Relaxed crystal structures

CaMgB4 (Cmmm), relaxed in r2SCAN:
{"group": "Cmmm", "cell": {"a": 7.463, "b": 9.565, "c": 3.706}, "sites": [["Ca", "4i", 0, 0.3007, 0], ["Mg", "4g", 0.1827, 0, 0], ["B", "4h", 0.117, 0.5, 0.5], ["B", "8q", 0.2198, 0.1619, 0.5], ["B", "4j", 0, 0.0916, 0.5]]}

BaMg20B32 (P6/mmm), relaxed in r2SCAN:
{"group": "P6/mmm", "cell": {"a": 6.146, "c": 18.987}, "sites": [["Ba", "1a", 0, 0, 0], ["Mg", "2c", "1/3", "2/3", 0], ["Mg", "6i", 0.5, 0, 0.1365], ["B", "4h", "1/3", "2/3", 0.2231], ["B", "12o", 0.1653, 0.3306, 0.222], ["Mg", "2e", 0, 0, 0.314], ["Mg", "6i", 0.5, 0, 0.3155], ["B", "4h", "1/3", "2/3", 0.4074], ["B", "12o", 0.1666, 0.3332, 0.4071], ["Mg", "1b", 0, 0, 0.5], ["Mg", "3g", 0.5, 0, 0.5]]}

BaMg20B32 (P-6m2), no spin, relaxed in r2SCAN:
{"group": "P-6m2", "cell": {"a": 6.149, "c": 20.678}, "sites": [["Ba", "1c", "1/3", "2/3", 0], ["Mg", "2g", 0, 0, 0.1616], ["Mg", "6n", 0.4994, 0.5006, 0.1649], ["B", "2h", "1/3", "2/3", 0.246], ["B", "2i", "2/3", "1/3", 0.2452], ["B", "6n", 0.1664, 0.8336, 0.2455], ["B", "6n", 0.8336, 0.1664, 0.2452], ["Mg", "2g", 0, 0, 0.3307], ["Mg", "6n", 0.5001, 0.4999, 0.3307], ["B", "2h", "1/3", "2/3", 0.4148], ["B", "2i", "2/3", "1/3", 0.4147], ["B", "6n", 0.1667, 0.8333, 0.4147], ["B", "6n", 0.8334, 0.1666, 0.4147], ["Mg", "1b", 0, 0, 0.5], ["Mg", "3k", 0.4999, 0.5001, 0.5]]}

BaMg27B48 (P-62m), relaxed in r2SCAN:
{"group": "P-62m", "cell": {"a": 5.321, "c": 34.633}, "sites": [["Ba", "1a", 0, 0, 0], ["Mg", "6i", 0.3367, 0, 0.0967], ["B", "2e", 0, 0, 0.145], ["B", "4h", "1/3", "2/3", 0.1454], ["B", "6i", 0.6666, 0, 0.1453], ["Mg", "6i", 0.3339, 0, 0.1962], ["B", "2e", 0, 0, 0.2462], ["B", "4h", "1/3", "2/3", 0.2464], ["B", "6i", 0.6666, 0, 0.2463], ["Mg", "6i", 0.3334, 0, 0.2971], ["B", "2e", 0, 0, 0.3479], ["B", "4h", "1/3", "2/3", 0.3479], ["B", "6i", 0.6666, 0, 0.3479], ["Mg", "6i", 0.3334, 0, 0.3986], ["B", "2e", 0, 0, 0.4493], ["B", "4h", "1/3", "2/3", 0.4493], ["B", "6i", 0.6667, 0, 0.4493], ["Mg", "3g", 0.3333, 0, 0.5]]}

BaMg27B48 (P-62m), relaxed in PBEsol:
{"group": "P-62m", "cell": {"a": 5.313, "c": 34.369}, "sites": [["Ba", "1a", 0, 0, 0], ["Mg", "6i", 0.337, 0, 0.0954], ["B", "2e", 0, 0, 0.1439], ["B", "4h", "1/3", "2/3", 0.1444], ["B", "6i", 0.6665, 0, 0.1443], ["Mg", "6i", 0.3338, 0, 0.1952], ["B", "2e", 0, 0, 0.2455], ["B", "4h", "1/3", "2/3", 0.2457], ["B", "6i", 0.6666, 0, 0.2456], ["Mg", "6i", 0.3333, 0, 0.2965], ["B", "2e", 0, 0, 0.3475], ["B", "4h", "1/3", "2/3", 0.3475], ["B", "6i", 0.6666, 0, 0.3475], ["Mg", "6i", 0.3333, 0, 0.3984], ["B", "2e", 0, 0, 0.4492], ["B", "4h", "1/3", "2/3", 0.4492], ["B", "6i", 0.6667, 0, 0.4492], ["Mg", "3g", 0.3333, 0, 0.5]]}

BaMg30B42 (P-62m), relaxed in r2SCAN:
{"group": "P-62m", "cell": {"a": 5.332, "c": 36.203}, "sites": [["Ba", "1a", 0, 0, 0], ["Mg", "6i", 0.6629, 0, 0.0896], ["Mg", "6i", 0.3343, 0, 0.1638], ["B", "2e", 0, 0, 0.2095], ["B", "4h", "1/3", "2/3", 0.2097], ["B", "6i", 0.6666, 0, 0.2093], ["Mg", "6i", 0.3335, 0, 0.2582], ["B", "2e", 0, 0, 0.3058], ["B", "4h", "1/3", "2/3", 0.3059], ["B", "6i", 0.6667, 0, 0.306], ["Mg", "6i", 0.3333, 0, 0.3543], ["B", "2e", 0, 0, 0.403], ["B", "4h", "1/3", "2/3", 0.403], ["B", "6i", 0.6667, 0, 0.4029], ["Mg", "6i", 0.3333, 0, 0.4515], ["B", "1b", 0, 0, 0.5], ["B", "2d", "1/3", "2/3", 0.5], ["B", "3g", 0.6667, 0, 0.5]]}

BaMg30B42 (P-62m), relaxed in r2SCAN:
{"group": "P-62m", "cell": {"a": 5.33, "c": 36.072}, "sites": [["Ba", "1a", 0, 0, 0], ["Mg", "2e", 0, 0, 0.0944], ["Mg", "4h", "1/3", "2/3", 0.0825], ["Mg", "6i", 0.3333, 0, 0.3537], ["Mg", "6i", 0.3333, 0, 0.4513], ["Mg", "6i", 0.3335, 0, 0.2573], ["Mg", "6i", 0.3372, 0, 0.1625], ["B", "1b", 0, 0, 0.5], ["B", "2d", "1/3", "2/3", 0.5], ["B", "2e", 0, 0, 0.2081], ["B", "2e", 0, 0, 0.3052], ["B", "2e", 0, 0, 0.4025], ["B", "3g", 0.6667, 0, 0.5], ["B", "4h", "1/3", "2/3", 0.2083], ["B", "4h", "1/3", "2/3", 0.3053], ["B", "4h", "1/3", "2/3", 0.4026], ["B", "6i", 0.6669, 0, 0.2085], ["B", "6i", 0.6667, 0, 0.3051], ["B", "6i", 0.6667, 0, 0.4026]]}

SrMg30B42 (P-62m), relaxed in r2SCAN:
{"group": "P-62m", "cell": {"a": 5.33, "c": 35.694}, "sites": [["Sr", "1a", 0, 0, 0], ["Mg", "2e", 0, 0, 0.0911], ["Mg", "4h", "1/3", "2/3", 0.0778], ["Mg", "6i", 0.3333, 0, 0.3522], ["Mg", "6i", 0.3333, 0, 0.4508], ["Mg", "6i", 0.3335, 0, 0.2547], ["Mg", "6i", 0.3372, 0, 0.159], ["B", "1b", 0, 0, 0.5], ["B", "2d", "1/3", "2/3", 0.5], ["B", "2e", 0, 0, 0.2051], ["B", "2e", 0, 0, 0.3032], ["B", "2e", 0, 0, 0.4015], ["B", "3g", 0.6667, 0, 0.5], ["B", "4h", "1/3", "2/3", 0.2052], ["B", "4h", "1/3", "2/3", 0.3032], ["B", "4h", "1/3", "2/3", 0.4015], ["B", "6i", 0.667, 0, 0.2055], ["B", "6i", 0.6667, 0, 0.3031], ["B", "6i", 0.6667, 0, 0.4016]]}

BaMg30B42 (P31m), relaxed in r2SCAN:
{"group": "P31m", "cell": {"a": 5.33, "c": 36.149}, "sites": [["Ba", "1a", 0, 0, 0.0002], ["Mg", "2b", "1/3", "2/3", 0.0817], ["Mg", "1a", 0, 0, 0.0944], ["Mg", "3c", 0.3413, 0, 0.1602], ["Mg", "1a", 0, 0, 0.2333], ["Mg", "2b", "1/3", "2/3", 0.2334], ["B", "3c", 0.3333, 0, 0.2786], ["B", "3c", 0.6667, 0, 0.2789], ["Mg", "1a", 0, 0, 0.3276], ["Mg", "2b", "1/3", "2/3", 0.3276], ["B", "3c", 0.3333, 0, 0.3753], ["B", "3c", 0.6667, 0, 0.3752], ["Mg", "1a", 0, 0, 0.4239], ["Mg", "2b", "1/3", "2/3", 0.4239], ["B", "3c", 0.3333, 0, 0.4725], ["B", "3c", 0.6667, 0, 0.4726], ["Mg", "1a", 0, 0, 0.5212], ["Mg", "2b", "1/3", "2/3", 0.5212], ["B", "3c", 0.3333, 0, 0.5698], ["B", "3c", 0.6667, 0, 0.5698], ["Mg", "1a", 0, 0, 0.6184], ["Mg", "2b", "1/3", "2/3", 0.6184], ["B", "3c", 0.3333, 0, 0.6671], ["B", "3c", 0.6667, 0, 0.6671], ["Mg", "1a", 0, 0, 0.7157], ["Mg", "2b", "1/3", "2/3", 0.7157], ["B", "3c", 0.3333, 0, 0.7644], ["B", "3c", 0.6667, 0, 0.7644], ["Mg", "1a", 0, 0, 0.8123], ["Mg", "2b", "1/3", "2/3", 0.8123], ["B", "3c", 0.3352, 0, 0.8612], ["B", "3c", 0.6648, 0, 0.8612], ["Mg", "1a", 0, 0, 0.9046], ["Mg", "2b", "1/3", "2/3", 0.9097]]}

BaMg30B42 (P3), relaxed in r2SCAN:
{"group": "P3", "cell": {"a": 5.347, "c": 34.837}, "sites": [["Ba", "1a", 0, 0, 0.1181], ["Mg", "3d", 0.3302, -0.0004, -0.0012], ["Mg", "1b", "1/3", "2/3", 0.0693], ["Mg", "1c", "2/3", "1/3", 0.0714], ["Mg", "1b", "1/3", "2/3", 0.1556], ["Mg", "3d", 0.6747, 0.0068, 0.2239], ["Mg", "3d", 0.3329, -0.0005, 0.3003], ["Mg", "3d", 0.3333, 0, 0.3981], ["Mg", "3d", 0.3333, 0.0001, 0.4981], ["Mg", "3d", 0.3332, 0, 0.599], ["Mg", "3d", 0.3332, 0, 0.6998], ["Mg", "3d", 0.3331, -0.0001, 0.8008], ["Mg", "3d", 0.333, -0.0001, 0.9007], ["B", "1a", 0, 0, 0.3476], ["B", "1b", "1/3", "2/3", 0.3476], ["B", "1c", "2/3", "1/3", 0.3475], ["B", "3d", 0.6667, 0, 0.3474], ["B", "1a", 0, 0, 0.4476], ["B", "1b", "1/3", "2/3", 0.4477], ["B", "1c", "2/3", "1/3", 0.4477], ["B", "3d", 0.6667, 0, 0.4477], ["B", "1a", 0, 0, 0.5485], ["B", "1b", "1/3", "2/3", 0.5486], ["B", "1c", "2/3", "1/3", 0.5485], ["B", "3d", 0.6667, 0, 0.5485], ["B", "1a", 0, 0, 0.6494], ["B", "1b", "1/3", "2/3", 0.6494], ["B", "1c", "2/3", "1/3", 0.6494], ["B", "3d", 0.6667, 0, 0.6494], ["B", "1a", 0, 0, 0.7503], ["B", "1b", "1/3", "2/3", 0.7503], ["B", "1c", "2/3", "1/3", 0.7503], ["B", "3d", 0.6667, 0, 0.7502], ["B", "1a", 0, 0, 0.851], ["B", "1b", "1/3", "2/3", 0.851], ["B", "1c", "2/3", "1/3", 0.8512], ["B", "3d", 0.6667, -0.0001, 0.8512], ["B", "1a", 0, 0, 0.9516], ["B", "1b", "1/3", "2/3", 0.9514], ["B", "1c", "2/3", "1/3", 0.9517], ["B", "3d", 0.6664, -0.0003, 0.9513]]}
